Relaxed structures: P63/mmc WSe2(0001) on R-3m BaSiF6(11-20)

9 cells of WSe2(0001) on 3 of BaSiF6(11-20), with [4-510] along [2-201]; the film is strained by +3.7% and −2.6% in the plane and +0.1% along its normal. The learned potential PET-MAD placed the film on the substrate, for up to three pairs of terminations. DFT then relaxed up to 6 Å on each side of the interface, with the rest of the substrate held and the rest of the film rigid, and the same atoms of each slab alone.

The interface (18 Ba, 108 F, 72 Se, 18 Si and 36 W atoms), relaxed in r2SCAN+rVV10:
252
Lattice="-6.0463 6.0493 0 -8.1206 -6.0493 0 0 0 60.48" pbc="T T F"
F -12.858 -0.628 7.193
F -8.136 -0.628 7.193
F -3.413 -0.628 7.193
F -10.758 0.625 7.189
F -6.036 0.625 7.189
F -1.314 0.625 7.189
F -6.547 -4.526 8.349
F -11.015 -1.529 8.345
F -6.293 -1.529 8.345
Si -11.804 -0.002 8.321
Si -7.082 -0.002 8.321
Si -2.36 -0.002 8.321
F -7.871 1.524 8.349
F -3.148 1.524 8.349
F -7.617 4.521 8.345
Ba -8.78 -3.026 8.47
Ba -10.104 3.023 8.47
Ba -5.382 3.023 8.47
F -12.849 -0.569 9.561
F -8.127 -0.569 9.561
F -3.405 -0.569 9.561
F -10.751 0.566 9.555
F -6.029 0.566 9.555
F -1.307 0.566 9.555
F -7.504 -3.559 10.815
F -10.061 -2.491 10.816
F -5.339 -2.491 10.816
F -8.829 2.49 10.815
F -4.106 2.49 10.815
F -6.663 3.558 10.816
Si -6.421 -3.025 12.011
F -11.845 -1.487 12
F -7.123 -1.487 12
F -2.4 -1.487 12
Ba -9.444 -0.001 11.956
Ba -4.721 -0.001 11.956
F -11.764 1.486 12.001
F -7.042 1.486 12.001
F -2.32 1.486 12.001
Si -7.745 3.024 12.011
Si -3.023 3.024 12.011
Ba -6.045 6.048 11.956
F -7.509 -3.56 13.19
F -10.056 -2.489 13.19
F -5.334 -2.489 13.19
F -8.833 2.489 13.19
F -4.11 2.489 13.19
F -6.658 3.56 13.19
F -12.893 -0.536 14.381
F -8.171 -0.536 14.381
F -3.448 -0.536 14.381
F -10.719 0.536 14.381
F -5.996 0.536 14.381
F -1.274 0.536 14.381
F -6.465 -4.506 15.568
Ba -8.783 -3.025 15.568
Ba -4.06 -3.025 15.568
F -11.1 -1.543 15.568
F -6.378 -1.543 15.568
Si -11.806 0 15.568
Si -7.083 0 15.568
Si -2.361 0 15.568
F -7.789 1.543 15.568
F -3.067 1.543 15.568
Ba -5.384 3.025 15.568
F -7.702 4.506 15.568
F -12.893 -0.536 16.756
F -8.171 -0.536 16.756
F -3.448 -0.536 16.756
F -10.719 0.536 16.756
F -5.996 0.536 16.756
F -1.274 0.536 16.756
F -7.509 -3.56 17.946
F -10.056 -2.489 17.946
F -5.334 -2.489 17.946
F -8.833 2.489 17.946
F -4.11 2.489 17.946
F -6.658 3.56 17.946
Si -6.421 -3.025 19.134
F -11.85 -1.482 19.134
F -7.127 -1.482 19.134
F -2.405 -1.482 19.134
Ba -9.445 0 19.134
Ba -4.722 0 19.134
Ba 0 0 19.134
F -11.762 1.482 19.134
F -7.04 1.482 19.134
F -2.317 1.482 19.134
Si -7.745 3.025 19.134
Si -3.023 3.025 19.134
F -7.509 -3.56 20.321
F -10.056 -2.489 20.321
F -5.334 -2.489 20.321
F -8.833 2.489 20.321
F -4.11 2.489 20.321
F -6.658 3.56 20.321
F -12.893 -0.536 21.512
F -8.171 -0.536 21.512
F -3.448 -0.536 21.512
F -10.719 0.536 21.512
F -5.996 0.536 21.512
F -1.274 0.536 21.512
F -6.465 -4.513 22.714
Ba -8.78 -3.025 22.724
Ba -4.062 -3.025 22.725
F -11.095 -1.538 22.705
F -6.379 -1.534 22.7
Si -11.804 -0.002 22.696
Si -7.084 0.002 22.694
Si -2.36 -0.001 22.693
F -7.788 1.539 22.693
F -3.06 1.536 22.693
Ba -5.382 3.025 22.723
F -7.706 4.511 22.686
F -12.885 -0.534 23.899
F -8.167 -0.526 23.892
F -3.447 -0.528 23.885
F -10.72 0.524 23.898
F -6.004 0.534 23.893
F -1.271 0.526 23.885
F -7.464 -3.596 25.1
F -10.078 -2.462 25.104
F -5.373 -2.454 25.106
F -8.805 2.459 25.105
F -4.065 2.477 25.105
F -6.695 3.578 25.105
Ba -14.157 -0.004 26.233
Ba -9.443 -0.001 26.245
Ba -4.727 0.004 26.23
Si -11.121 -3.036 26.331
Si -6.42 -3.025 26.328
F -7.232 -1.517 26.32
F -2.471 -1.482 26.296
F -11.657 1.514 26.322
F -6.989 1.494 26.335
F -2.243 1.48 26.292
Si -7.755 3.031 26.328
F -11.905 -1.504 26.352
F -7.457 -3.663 27.465
F -10.047 -2.452 27.46
F -5.381 -2.387 27.463
F -4.06 2.396 27.46
F -8.822 2.452 27.469
F -6.69 3.638 27.46
Se -7.826 -2.3 30.195
Se -2.204 -1.639 30.194
Se -10.745 -0.96 30.201
Se -5.117 -0.288 30.196
Se -13.664 0.373 30.195
Se -8.035 1.042 30.202
Se -2.409 1.721 30.194
Se -10.952 2.382 30.196
Se -5.331 3.066 30.203
W -6.79 -3.893 31.849
W -4.083 -1.888 31.849
W -9.705 -2.553 31.851
W -12.628 -1.215 31.857
W -7.002 -0.54 31.86
W -1.383 0.133 31.856
W -9.92 0.807 31.863
W -4.291 1.486 31.857
W -7.211 2.826 31.854
Se -7.615 -5.669 33.506
Se -4.911 -3.653 33.514
Se -7.826 -2.312 33.514
Se -2.205 -1.64 33.512
Se -10.744 -0.97 33.514
Se -5.113 -0.295 33.508
Se -8.034 1.052 33.516
Se -2.409 1.725 33.514
Se -5.332 3.067 33.518
Se -8.606 -4.006 36.853
Se -5.899 -1.99 36.853
Se -8.817 -0.645 36.853
Se -3.192 0.027 36.853
Se -11.734 0.699 36.853
Se -6.11 1.371 36.853
Se -9.028 2.715 36.853
Se -3.403 3.388 36.853
Se -6.321 4.732 36.853
W -6.723 -3.764 38.513
W -9.64 -2.419 38.513
W -4.016 -1.747 38.513
W -12.558 -1.075 38.513
W -6.933 -0.403 38.513
W -1.309 0.269 38.513
W -9.851 0.941 38.513
W -4.227 1.614 38.513
W -7.144 2.958 38.513
Se -8.605 -4.005 40.173
Se -5.899 -1.989 40.173
Se -8.816 -0.645 40.173
Se -3.192 0.027 40.173
Se -11.734 0.7 40.173
Se -6.109 1.372 40.173
Se -9.027 2.716 40.173
Se -3.403 3.388 40.173
Se -6.32 4.732 40.173
Se -6.72 -3.764 43.4
Se -9.638 -2.419 43.4
Se -4.013 -1.747 43.4
Se -12.556 -1.075 43.4
Se -6.931 -0.403 43.4
Se -1.306 0.269 43.4
Se -9.849 0.941 43.4
Se -4.224 1.613 43.4
Se -7.142 2.958 43.4
W -8.604 -4.006 45.059
W -5.897 -1.99 45.059
W -8.815 -0.645 45.059
W -3.19 0.027 45.059
W -11.732 0.699 45.059
W -6.108 1.371 45.059
W -9.025 2.715 45.059
W -3.401 3.388 45.059
W -6.319 4.732 45.059
Se -6.72 -3.765 46.719
Se -9.638 -2.42 46.719
Se -4.013 -1.748 46.719
Se -12.556 -1.076 46.719
Se -6.931 -0.404 46.719
Se -1.306 0.268 46.719
Se -9.849 0.941 46.719
Se -4.224 1.613 46.719
Se -7.142 2.957 46.719
Se -8.622 -4.046 50.045
Se -5.915 -2.03 50.045
Se -8.833 -0.685 50.045
Se -3.208 -0.013 50.045
Se -11.751 0.659 50.045
Se -6.126 1.331 50.045
Se -9.044 2.675 50.045
Se -3.419 3.348 50.045
Se -6.337 4.692 50.045
W -6.738 -3.801 51.699
W -9.655 -2.457 51.699
W -4.031 -1.784 51.699
W -12.573 -1.112 51.699
W -6.949 -0.44 51.699
W -1.324 0.232 51.699
W -9.866 0.904 51.699
W -4.242 1.576 51.699
W -7.159 2.921 51.699
Se -8.618 -4.043 53.357
Se -5.911 -2.027 53.357
Se -8.829 -0.683 53.357
Se -3.204 -0.01 53.357
Se -11.747 0.662 53.357
Se -6.122 1.334 53.357
Se -9.04 2.678 53.357
Se -3.415 3.35 53.357
Se -6.333 4.695 53.357

The strained slab of P63/mmc WSe2(0001) alone (72 Se and 36 W atoms), relaxed in r2SCAN+rVV10:
108
Lattice="-6.0463 6.0493 0 -8.1206 -6.0493 0 0 0 38.4" pbc="T T F"
Se -7.818 -2.329 7.643
Se -10.735 -0.985 7.643
Se -5.111 -0.313 7.643
Se -13.653 0.359 7.643
Se -8.029 1.031 7.643
Se -2.404 1.704 7.643
Se -10.946 2.376 7.643
Se -5.322 3.048 7.643
Se -8.24 4.392 7.643
W -6.782 -3.917 9.3
W -9.7 -2.573 9.3
W -4.075 -1.901 9.3
W -12.618 -1.228 9.3
W -6.993 -0.556 9.3
W -1.369 0.116 9.3
W -9.911 0.788 9.3
W -4.286 1.46 9.3
W -7.204 2.805 9.3
Se -7.817 -2.33 10.957
Se -10.735 -0.985 10.957
Se -5.111 -0.313 10.957
Se -13.653 0.359 10.957
Se -8.028 1.031 10.957
Se -2.404 1.703 10.957
Se -10.946 2.376 10.957
Se -5.322 3.048 10.957
Se -8.239 4.392 10.957
Se -8.628 -4.083 14.214
Se -5.921 -2.067 14.214
Se -8.839 -0.722 14.214
Se -3.214 -0.05 14.214
Se -11.757 0.622 14.214
Se -6.132 1.294 14.214
Se -9.05 2.638 14.214
Se -3.425 3.311 14.214
Se -6.343 4.655 14.214
W -6.745 -3.841 15.874
W -9.663 -2.497 15.874
W -4.038 -1.824 15.874
W -12.58 -1.152 15.874
W -6.956 -0.48 15.874
W -1.331 0.192 15.874
W -9.873 0.864 15.874
W -4.249 1.536 15.874
W -7.167 2.881 15.874
Se -8.628 -4.083 17.534
Se -5.921 -2.066 17.534
Se -8.839 -0.722 17.534
Se -3.214 -0.05 17.534
Se -11.756 0.622 17.534
Se -6.132 1.295 17.534
Se -9.05 2.639 17.534
Se -3.425 3.311 17.534
Se -6.343 4.655 17.534
Se -6.742 -3.841 20.761
Se -9.66 -2.497 20.761
Se -4.036 -1.824 20.761
Se -12.578 -1.152 20.761
Se -6.953 -0.48 20.761
Se -1.329 0.192 20.761
Se -9.871 0.864 20.761
Se -4.247 1.536 20.761
Se -7.164 2.881 20.761
W -8.626 -4.083 22.42
W -5.919 -2.067 22.42
W -8.837 -0.722 22.42
W -3.212 -0.05 22.42
W -11.755 0.622 22.42
W -6.13 1.294 22.42
W -9.048 2.638 22.42
W -3.423 3.311 22.42
W -6.341 4.655 22.42
Se -6.742 -3.842 24.079
Se -9.66 -2.497 24.079
Se -4.036 -1.825 24.079
Se -12.578 -1.153 24.079
Se -6.953 -0.481 24.079
Se -1.329 0.191 24.079
Se -9.871 0.863 24.079
Se -4.247 1.536 24.079
Se -7.164 2.88 24.079
Se -8.644 -4.123 27.406
Se -5.937 -2.107 27.406
Se -8.855 -0.762 27.406
Se -3.231 -0.09 27.406
Se -11.773 0.582 27.406
Se -6.148 1.254 27.406
Se -9.066 2.598 27.406
Se -3.441 3.27 27.406
Se -6.359 4.615 27.406
W -6.76 -3.878 29.06
W -9.678 -2.534 29.06
W -4.053 -1.861 29.06
W -12.595 -1.189 29.06
W -6.971 -0.517 29.06
W -1.346 0.155 29.06
W -9.889 0.827 29.06
W -4.264 1.499 29.06
W -7.182 2.844 29.06
Se -8.64 -4.12 30.718
Se -5.934 -2.104 30.718
Se -8.851 -0.76 30.718
Se -3.227 -0.087 30.718
Se -11.769 0.585 30.718
Se -6.144 1.257 30.718
Se -9.062 2.601 30.718
Se -3.438 3.273 30.718
Se -6.355 4.618 30.718
